Relaxed point defects in Ag2Al2TeS3 (C2)

Each is one defect in a periodic cell, named by the atoms that it adds and removes. Nearby atoms may have rearranged, and its site needn't be the most stable one. Unless it was free, the lattice is the bulk crystal's, which may come from another functional.

Al in place of one Te atom (Ag12Al13S18Te5, charge -1), loosely relaxed in r2SCAN:
48
Lattice="-3.259 8.6919 -5.3381 -3.259 -8.6919 -5.3381 -12.0361 0 0.0539" pbc="T T T"
Ag -8.627 0.29 -9.463
S -16.627 -1.007 -9.141
S -10.654 1.778 -8.836
Al -6.016 -2.628 -8.57
Al -6.062 2.948 -8.536
Al -12.165 0.21 -8.37
S -14.065 1.359 -7.986
S -7.913 -1.496 -7.906
S -7.917 4.256 -7.947
Al -15.929 0.23 -7.376
Al -9.775 -2.656 -7.301
Al -9.842 3.225 -7.315
S -5.328 -4.216 -7.078
S -11.531 -1.303 -6.784
S -11.467 4.703 -6.781
S -5.444 1.706 -6.728
Ag -13.348 3.052 -6.236
Ag -7.201 5.906 -6.105
Ag -6.038 -6.577 -6.02
Ag -13.372 -3.054 -5.966
Ag -7.211 -0.006 -5.94
Te -3.388 -1.26 -5.363
Te -3.336 4.697 -5.351
Al -3.582 -7.022 -5.255
Te -8.986 -4.112 -5.299
Te -9.257 1.776 -5.255
Te -9.26 7.575 -5.246
Ag -5.367 -3.138 -4.689
Ag -11.199 -5.641 -4.623
Ag -11.315 0.041 -4.544
Ag -11.482 6.097 -4.483
Ag -5.301 2.957 -4.429
S -13.242 1.643 -4.008
S -13.135 -4.24 -3.675
S -7.093 4.681 -3.699
S -7.05 -1.198 -3.637
Al -2.798 0.217 -3.299
Al -8.76 -2.617 -3.174
Al -8.764 3.263 -3.191
S -10.71 4.335 -2.753
S -10.651 -1.494 -2.608
S -4.581 1.427 -2.541
Al -12.457 2.886 -2.262
Al -12.552 -2.668 -2.149
Al -6.495 0.307 -2.03
S -2.119 -1.21 -1.681
Ag -10.664 0.961 -1.612
S -8.193 1.769 -1.565

Al in place of one Te atom (Ag12Al13S18Te5, charge -3), loosely relaxed in r2SCAN:
48
Lattice="-3.259 8.6919 -5.3381 -3.259 -8.6919 -5.3381 -12.0361 0 0.0539" pbc="T T T"
S -16.419 -1.039 -8.994
S -10.518 1.796 -8.844
Al -6.059 -2.443 -8.562
Al -6.219 3.014 -8.586
Al -12.093 0.308 -8.385
S -8.001 -1.342 -8.069
S -13.973 -4.263 -8.011
S -13.99 1.458 -7.951
S -7.98 4.403 -7.897
Al -9.744 -2.588 -7.327
Al -15.86 0.328 -7.305
Al -9.858 3.284 -7.335
S -5.55 -4.039 -7.112
S -11.55 -1.279 -6.843
S -5.48 1.765 -6.774
S -11.522 4.725 -6.812
Ag -7.254 0.014 -6.015
Ag -13.315 2.978 -6.039
Ag -6.123 -6.929 -5.851
Ag -13.544 -2.927 -5.859
Ag -7.403 5.733 -5.804
Te -8.969 -4.116 -5.37
Al -3.567 -6.875 -5.315
Te -15.305 4.775 -5.306
Te -9.273 7.685 -5.253
Ag -4.469 8.219 -5.318
Te -3.328 -0.953 -5.191
Te -9.277 1.845 -5.25
Ag -4.995 -3.17 -4.833
Ag -11.165 -5.683 -4.706
Ag -11.393 0.137 -4.656
Ag -5.238 2.991 -4.526
Ag -11.368 6.046 -4.522
S -13.16 1.757 -3.775
S -13.127 -4.34 -3.731
S -7.093 -1.176 -3.676
S -7.104 4.574 -3.571
Al -8.776 -2.632 -3.25
Al -8.87 3.23 -3.091
Al -2.708 0.456 -2.868
S -10.725 -1.574 -2.837
S -4.725 1.536 -2.51
Al -12.556 -2.766 -2.233
Al -6.587 0.344 -2.077
Al -12.564 3.133 -1.984
S -2.401 -1.62 -1.915
S -8.368 1.654 -1.533
Ag -10.729 0.317 -1.082

Al in place of one Te atom (Ag12Al13S18Te5, charge +2, atomic moments summing to 0.4 μB), loosely relaxed in r2SCAN:
48
Lattice="-3.259 8.6919 -5.3381 -3.259 -8.6919 -5.3381 -12.0361 0 0.0539" pbc="T T T"
Ag -8.553 -0.063 -10.022
S -16.456 -1.145 -9.056
S -10.239 1.64 -9.091
Al -6.052 -2.675 -8.562
Al -12.001 0.241 -8.565
Al -5.974 3.129 -8.376
S -7.882 -1.469 -7.994
S -13.874 1.41 -8.02
S -7.871 4.284 -8.026
Al -9.77 -2.651 -7.438
Al -15.717 0.268 -7.38
Al -9.741 3.142 -7.419
S -5.404 -4.155 -6.937
S -11.44 -1.222 -6.929
S -11.427 4.569 -6.91
S -5.387 1.632 -6.831
Ag -13.239 2.939 -6.095
Ag -7.186 5.831 -6.073
Ag -7.205 -5.767 -6.003
Ag -13.211 -2.874 -6.026
Ag -7.212 -0.006 -5.998
Al -15.282 -7.082 -5.291
Te -9.269 -4.051 -5.316
Te -3.264 -1.209 -5.345
Te -9.278 1.719 -5.316
Te -3.266 4.623 -5.346
Te -9.282 7.497 -5.317
Ag -11.331 -5.759 -4.623
Ag -5.352 -2.874 -4.607
Ag -11.35 -0.005 -4.64
Ag -11.385 5.836 -4.561
Ag -5.326 2.934 -4.541
S -13.174 1.627 -3.808
S -13.139 -4.154 -3.697
S -7.116 -1.215 -3.702
S -7.131 4.573 -3.723
Al -2.845 0.264 -3.254
Al -8.781 -2.65 -3.193
Al -8.812 3.142 -3.213
S -10.672 -1.469 -2.643
S -4.682 1.414 -2.61
S -10.686 4.283 -2.61
Al -12.579 3.124 -2.267
Al -12.506 -2.669 -2.076
Al -6.555 0.247 -2.065
S -2.111 -1.149 -1.58
S -8.317 1.646 -1.535
Ag -10.002 -0.065 -0.615

Al in place of one Te atom (Ag12Al13S18Te5, charge -2, atomic moments summing to 0.4 μB), relaxed in r2SCAN:
48
Lattice="-3.259 8.6919 -5.3381 -3.259 -8.6919 -5.3381 -12.0361 0 0.0539" pbc="T T T"
Ag -8.589 0.273 -9.469
S -16.574 -1.017 -9.123
S -10.63 1.772 -8.84
Al -6.036 -2.572 -8.579
Al -6.13 2.957 -8.646
Al -12.153 0.222 -8.368
S -14.045 1.378 -7.961
S -7.937 -1.493 -7.873
S -7.941 4.285 -7.947
Al -15.932 0.259 -7.381
Al -9.781 -2.672 -7.298
Al -9.842 3.228 -7.321
S -5.386 -4.122 -7.104
S -11.527 -1.297 -6.786
S -5.457 1.746 -6.786
S -11.473 4.695 -6.78
Ag -13.356 3.051 -6.168
Ag -7.22 5.902 -6.086
Ag -5.997 -6.581 -6.035
Ag -13.396 -3.012 -5.959
Ag -7.182 0.025 -5.946
Te -3.387 -1.196 -5.352
Te -3.351 4.728 -5.359
Al -3.523 -7.116 -5.299
Te -8.997 -4.153 -5.316
Te -9.258 1.78 -5.256
Te -9.268 7.586 -5.244
Ag -5.341 -3.147 -4.731
Ag -11.215 -5.656 -4.607
Ag -11.339 0.07 -4.537
Ag -5.306 2.946 -4.473
Ag -11.451 6.062 -4.437
S -13.213 1.698 -3.938
S -13.15 -4.24 -3.705
S -7.112 4.663 -3.688
S -7.054 -1.216 -3.649
Al -2.771 0.265 -3.276
Al -8.756 -2.658 -3.2
Al -8.789 3.247 -3.166
S -10.655 -1.557 -2.686
S -10.717 4.321 -2.704
S -4.588 1.447 -2.553
Al -12.562 -2.686 -2.181
Al -6.483 0.3 -2.055
Al -12.487 2.9 -2.084
S -2.146 -1.248 -1.722
Ag -10.594 0.836 -1.563
S -8.168 1.749 -1.571

Al in place of one Ag atom (Ag11Al13S18Te6, charge +2), relaxed in r2SCAN:
48
Lattice="-3.259 8.6919 -5.3381 -3.259 -8.6919 -5.3381 -12.0361 0 0.0539" pbc="T T T"
Ag -8.54 0.019 -9.917
S -10.396 1.622 -9.105
S -16.354 -1.23 -8.992
Al -12.144 0.258 -8.583
Al -5.955 -2.646 -8.469
Al -6.1 3.116 -8.522
S -7.919 4.316 -7.967
S -13.984 1.442 -7.929
S -7.841 -1.383 -7.755
Al -9.809 3.162 -7.569
Al -9.839 -2.621 -7.401
Al -15.74 0.151 -7.322
S -11.532 -1.22 -6.953
S -11.44 4.609 -7.004
S -5.404 -4.172 -6.903
S -5.615 1.456 -6.809
Ag -7.223 -5.792 -6.031
Ag -13.194 -3.054 -5.95
Al -7.337 0.078 -6.014
Ag -13.252 2.976 -5.973
Ag -7.233 5.899 -6.048
Te -9.338 -4.118 -5.36
Te -9.299 1.731 -5.377
Te -9.369 7.527 -5.396
Te -15.229 -6.997 -5.259
Te -3.273 4.683 -5.259
Te -15.199 -1.244 -5.223
Ag -11.415 -5.854 -4.636
Ag -5.259 -2.938 -4.64
Ag -11.369 -0.068 -4.632
Ag -5.281 2.912 -4.631
Ag -11.373 5.747 -4.627
S -7.096 -1.104 -3.977
S -7.047 4.628 -3.76
S -13.057 1.668 -3.704
S -13.132 -4.214 -3.552
Al -8.83 -2.649 -3.312
Al -2.705 0.255 -3.203
Al -8.705 3.198 -3.191
S -4.58 1.429 -2.69
S -10.618 4.28 -2.68
S -10.639 -1.483 -2.642
Al -6.452 0.312 -2.165
Al -12.473 3.117 -2.058
Al -12.514 -2.637 -2.025
S -8.174 1.662 -1.642
S -2.143 -1.199 -1.55
Ag -9.915 -0.029 -0.663

Al in place of one Ag atom (Ag11Al13S18Te6, charge +1, atomic moments summing to 0.5 μB), loosely relaxed in r2SCAN:
48
Lattice="-3.259 8.6919 -5.3381 -3.259 -8.6919 -5.3381 -12.0361 0 0.0539" pbc="T T T"
Ag -8.543 0.022 -9.93
S -10.373 1.64 -9.085
S -16.385 -1.227 -9.007
Al -6.061 3.219 -8.618
Al -6.018 -2.634 -8.506
Al -12.092 0.262 -8.536
S -13.949 1.443 -7.959
S -7.874 -1.395 -7.833
Al -9.748 3.117 -7.492
Al -9.803 -2.626 -7.393
Al -15.787 0.253 -7.399
S -5.521 1.671 -6.986
S -5.426 -4.16 -6.942
S -11.49 -1.213 -6.906
S -11.458 4.478 -6.893
Ag -7.244 -5.796 -6.053
Ag -13.256 -2.947 -6.057
Al -7.016 -0.033 -5.955
Ag -7.244 5.819 -6.028
Ag -13.302 2.901 -5.933
Te -9.099 1.638 -5.382
Te -15.278 -6.945 -5.303
Te -9.3 -4.08 -5.31
Te -15.28 -1.169 -5.295
Te -3.303 4.683 -5.301
Te -9.319 7.52 -5.312
Ag -5.342 -2.855 -4.675
Ag -5.294 2.859 -4.667
Ag -11.378 -5.803 -4.617
Ag -11.244 -0.01 -4.608
Ag -11.376 5.78 -4.626
S -13.128 -4.087 -3.694
S -7.183 -1.246 -3.722
S -13.079 1.619 -3.706
S -7.057 4.588 -3.714
Al -8.843 -2.724 -3.15
Al -2.76 0.236 -3.218
Al -8.717 3.136 -3.202
S -4.669 -4.344 -2.684
S -4.645 1.393 -2.687
S -10.627 4.253 -2.708
S -10.659 -1.498 -2.605
Al -12.548 -2.623 -2.054
Al -6.501 0.244 -2.087
Al -12.504 3.122 -2.102
S -2.193 -1.213 -1.564
S -8.191 1.653 -1.586
Ag -9.97 -0.011 -0.642
